Relaxed point defects in TlSr2MnO5 (P4/mmm)

Each is one defect in a periodic cell, named by the atoms that it adds and removes. Nearby atoms may have rearranged, and its site needn't be the most stable one. Unless it was free, the lattice is the bulk crystal's, which may come from another functional.

One O vacancy (Mn10O49Sr20Tl10), relaxed in r2SCAN+U:
89
Lattice="3.7453 -11.2358 0 11.2358 3.7453 0 -7.4905 3.7453 8.8197" pbc="T T T"
O 5.989 -9.298 0.811
Tl 11.18 -7.769 0.8
Tl 3.476 -7.384 0.8
Tl 7.299 -7.352 0.79
O 5.83 -5.553 0.791
O 2.04 -5.464 0.799
O 9.262 -5.385 0.791
O 13.006 -5.251 0.81
Tl 11.075 -3.926 0.79
Tl 7.459 -3.714 0.796
Tl 3.778 -3.642 0.79
O 1.907 -2.155 0.814
O 5.647 -2.123 0.792
O 9.097 -1.944 0.792
Tl 7.588 -0.052 0.79
Tl 11.472 -0.052 0.801
Tl 3.848 0.227 0.8
O 5.769 1.693 0.799
O 9.086 1.798 0.813
Tl 0.032 -0.043 0.978
O 3.773 -7.459 2.873
O 7.536 -7.464 2.916
O -0.024 -3.785 2.875
O 11.202 -3.694 2.916
O 3.78 -0.033 2.881
O 7.455 3.764 2.867
O 3.78 -3.759 2.953
O 7.481 -3.749 3.003
O 7.473 -0.044 2.951
Sr 1.779 -9.284 3.303
Sr 1.876 -5.609 3.335
Sr 5.626 -5.572 3.328
Sr 9.318 -5.602 3.323
Sr 1.974 -1.945 3.321
Sr 5.65 -1.894 3.322
Sr 9.335 -1.906 3.317
Sr 9.29 1.769 3.319
Sr 5.623 1.86 3.334
Sr 1.95 1.964 3.306
O -0.005 1.859 5.049
O 0.004 -1.864 5.067
O -1.862 -0.005 5.051
O 1.861 0.003 5.067
Mn -0.01 -7.481 5.216
O 1.869 -7.487 5.178
Mn 3.748 -7.498 5.215
O -0.003 -5.611 5.248
O 3.745 -5.625 5.243
Mn 3.754 -3.752 5.219
O -1.875 -3.744 5.225
Mn -0.004 -3.743 5.221
O 1.873 -3.749 5.193
Mn 7.489 -3.745 5.247
O 3.743 -1.875 5.235
Mn 3.74 -0.002 5.221
Mn 7.481 -0.012 5.22
O -3.745 1.879 5.191
O 3.747 1.875 5.181
O 7.486 1.871 5.187
O 1.878 3.744 5.202
O 5.623 3.747 5.237
Mn 7.494 3.75 5.216
Mn 3.753 3.752 5.215
O 7.495 -5.624 5.266
O 5.613 -3.752 5.28
O 9.366 -3.74 5.265
O 7.484 -1.871 5.279
Mn -0.002 0.001 5.276
O 5.609 -0.001 5.252
Sr -1.889 -5.618 7.143
Sr 1.878 -5.629 7.088
Sr -1.88 -1.854 7.097
Sr 1.854 -1.872 7.102
Sr 5.617 -1.889 7.144
Sr -5.61 1.892 7.129
Sr -1.869 1.868 7.104
Sr 1.861 1.868 7.109
Sr 5.621 1.881 7.087
Sr 1.892 5.609 7.13
O -0.01 -0.002 7.364
O -3.72 -3.711 7.544
O 0.045 -3.696 7.486
O -3.689 -0.014 7.451
O 3.688 0.051 7.486
O -3.709 3.715 7.537
O -0.02 3.68 7.453
O 3.724 3.704 7.544
O 7.496 -3.751 7.61
O 3.707 -3.729 7.551
